Relaxed structures: TaSe4

One point defect at a time was put into TaSe4: Se-on-Ta antisite; Ar interstitial. The perfect cell has 30 atoms. Its lattice was held, and the atoms relaxed.

TaSe4 (C2/c), relaxed in r2SCAN:
{"group": "C2/c", "cell": {"a": 8.44, "b": 8.44, "c": 6.432, "beta": 90.0}, "sites": [["Se", "8f", 0.0998, 0.2337, 0.9999], ["Se", "8f", 0.2336, 0.0998, 0.5], ["Ta", "4e", 0, 0.0001, 0.25]]}

TaSe4 (started in C2/c), relaxed in PBEsol:
{"group": "Cccm", "cell": {"a": 8.335, "b": 8.335, "c": 6.355}, "sites": [["Se", "8l", 0.098, 0.2636, 0.5], ["Se", "8l", 0.2361, 0.4021, 0], ["Ta", "4b", 0, 0.5, 0.25]]}

A neutral Se-on-Ta antisite in TaSe4 (C2/c), 30-atom cell, relaxed in r2SCAN:
{"group": "C2", "cell": {"a": 15.386, "b": 8.44, "c": 10.612, "beta": 94.04}, "sites": [["Se", "2a", 0, 0.8079, 0], ["Se", "4c", 0.0008, 0.5213, 0.263], ["Se", "4c", 0.0104, 0.8224, 0.7595], ["Se", "4c", 0.0459, 0.1397, 0.8397], ["Se", "4c", 0.0473, 0.1818, 0.355], ["Se", "4c", 0.114, 0.6587, 0.4789], ["Se", "4c", 0.144, 0.6604, 0.9646], ["Se", "4c", 0.161, 0.3231, 0.574], ["Se", "4c", 0.1655, 0.322, 0.0948], ["Se", "4c", 0.1762, 0.0224, 0.5882], ["Se", "4c", 0.1888, 0.0358, 0.0669], ["Se", "4c", 0.2119, 0.6605, 0.1894], ["Se", "4c", 0.2184, 0.6894, 0.6761], ["Ta", "2b", 0, 0.4216, 0.5], ["Ta", "4c", 0.1618, 0.4195, 0.3367], ["Ta", "4c", 0.1764, 0.9282, 0.8216]]}

A neutral Se-on-Ta antisite in TaSe4 (C2/c), 30-atom cell, relaxed in PBEsol:
{"group": "C2", "cell": {"a": 15.2, "b": 8.335, "c": 10.481, "beta": 94.07}, "sites": [["Se", "2a", 0, 0.8101, 0], ["Se", "4c", 0.0006, 0.5196, 0.7392], ["Se", "4c", 0.0095, 0.824, 0.7573], ["Se", "4c", 0.0465, 0.1406, 0.8437], ["Se", "4c", 0.048, 0.1806, 0.3558], ["Se", "4c", 0.113, 0.6624, 0.4778], ["Se", "4c", 0.1448, 0.6577, 0.9604], ["Se", "4c", 0.1619, 0.3247, 0.5766], ["Se", "4c", 0.1646, 0.325, 0.0948], ["Se", "4c", 0.1755, 0.0208, 0.5862], ["Se", "4c", 0.1872, 0.0313, 0.0677], ["Se", "4c", 0.2121, 0.6626, 0.1896], ["Se", "4c", 0.2193, 0.6866, 0.6767], ["Ta", "2b", 0, 0.4221, 0.5], ["Ta", "4c", 0.1612, 0.4206, 0.3372], ["Ta", "4c", 0.1759, 0.9273, 0.8222]]}

A neutral Ar interstitial in TaSe4 (C2/c), 30-atom cell, relaxed in r2SCAN:
{"group": "C2", "cell": {"a": 15.386, "b": 8.44, "c": 10.612, "beta": 94.04}, "sites": [["Ar", "2b", 0, 0.7526, 0.5], ["Se", "4c", 0.0052, 0.1525, 0.2584], ["Se", "4c", 0.0073, 0.8551, 0.7701], ["Se", "4c", 0.0498, 0.4733, 0.3423], ["Se", "4c", 0.0524, 0.5159, 0.853], ["Se", "4c", 0.1178, 0.9824, 0.9844], ["Se", "4c", 0.1212, 0.0307, 0.4848], ["Se", "4c", 0.1608, 0.6479, 0.0709], ["Se", "4c", 0.1629, 0.3482, 0.5685], ["Se", "4c", 0.1713, 0.3476, 0.087], ["Se", "4c", 0.1769, 0.6465, 0.5968], ["Se", "4c", 0.2161, 0.0089, 0.1823], ["Se", "4c", 0.2196, 0.9896, 0.6895], ["Ta", "2a", 0, 0.7496, 0], ["Ta", "2b", 0, 0.2514, 0.5], ["Ta", "4c", 0.1698, 0.2502, 0.3238], ["Ta", "4c", 0.1708, 0.7493, 0.8316]]}

A neutral Ar interstitial in TaSe4 (C2/c), 30-atom cell, relaxed in PBEsol:
{"group": "C2", "cell": {"a": 15.2, "b": 8.335, "c": 10.481, "beta": 94.07}, "sites": [["Ar", "2b", 0, 0.752, 0.5], ["Se", "4c", 0.0038, 0.1549, 0.2568], ["Se", "4c", 0.0058, 0.8538, 0.7683], ["Se", "4c", 0.05, 0.4762, 0.3429], ["Se", "4c", 0.0533, 0.5125, 0.8554], ["Se", "4c", 0.1168, 0.9862, 0.983], ["Se", "4c", 0.1212, 0.0272, 0.4839], ["Se", "4c", 0.1618, 0.6503, 0.074], ["Se", "4c", 0.164, 0.3458, 0.5704], ["Se", "4c", 0.1712, 0.3458, 0.0859], ["Se", "4c", 0.1766, 0.6478, 0.5963], ["Se", "4c", 0.2168, 0.0083, 0.1831], ["Se", "4c", 0.2204, 0.9904, 0.691], ["Ta", "2a", 0, 0.7497, 0], ["Ta", "2b", 0, 0.2511, 0.5], ["Ta", "4c", 0.1681, 0.2501, 0.325], ["Ta", "4c", 0.1687, 0.7494, 0.8337]]}
